Relaxed structures: Pm-3m CuAu3(111) on P41212 SiO2(101)

3 cells of CuAu3(111) on 2 of SiO2(101), with [1-21] along [1-1-1]; the film is strained by +1.1% and −0.3% in the plane and −0.2% along its normal. The learned potential PET-MAD placed the film on the substrate, for up to three pairs of terminations. DFT then relaxed up to 6 Å on each side of the interface, with the rest of the substrate held and the rest of the film rigid, and the same atoms of each slab alone.

The strained slab of Pm-3m CuAu3(111) alone (45 Au and 15 Cu atoms), relaxed in r2SCAN+rVV10:
60
Lattice="4.9536 8.4577 0 -4.9536 8.4577 0 0 0 22.4" pbc="T T F"
Au -0.954 2.911 6.582
Au 1.476 4.301 6.585
Au -0.954 5.692 6.583
Au -3.478 7.121 6.585
Au -0.954 8.55 6.582
Au 4 8.511 6.583
Au 1.476 9.94 6.585
Au -0.954 11.331 6.583
Au -0.954 14.188 6.582
Cu 1.511 7.122 6.763
Cu -3.443 9.942 6.763
Cu 1.511 12.761 6.763
Au -0.123 1.484 8.92
Cu -0.119 4.304 8.904
Au -2.591 5.723 8.923
Au 2.363 5.702 8.923
Au -0.123 7.123 8.92
Au -2.591 8.521 8.923
Au 2.363 8.543 8.923
Cu -0.119 9.943 8.904
Au 2.363 11.34 8.923
Au -2.591 11.362 8.923
Au -0.123 12.761 8.92
Cu -0.119 15.581 8.904
Au 0.73 2.894 11.2
Au -1.747 4.304 11.2
Au 0.73 5.713 11.2
Cu -1.747 7.123 11.2
Au 3.207 7.123 11.2
Au -4.224 8.533 11.2
Au 0.73 8.533 11.2
Au -1.747 9.942 11.2
Cu 3.207 9.942 11.2
Au 0.73 11.352 11.2
Cu -1.747 12.762 11.2
Au 0.73 14.171 11.2
Au -0.915 2.884 13.488
Au 1.576 4.304 13.486
Au -0.917 5.718 13.487
Au -3.378 7.123 13.486
Cu 1.574 7.124 13.511
Au -0.915 8.523 13.488
Au 4.037 8.537 13.487
Cu -3.38 9.943 13.511
Au 1.576 9.943 13.486
Au -0.916 11.356 13.487
Cu 1.574 12.762 13.511
Au -0.915 14.161 13.488
Cu -0.075 4.301 15.673
Cu -0.075 9.94 15.673
Cu -0.075 15.578 15.673
Au -0.049 1.475 15.845
Au -2.567 5.695 15.849
Au 2.396 5.729 15.85
Au -0.049 7.114 15.845
Au -2.557 8.549 15.85
Au 2.387 8.515 15.849
Au -2.567 11.334 15.849
Au 2.396 11.368 15.85
Au -0.049 12.752 15.845
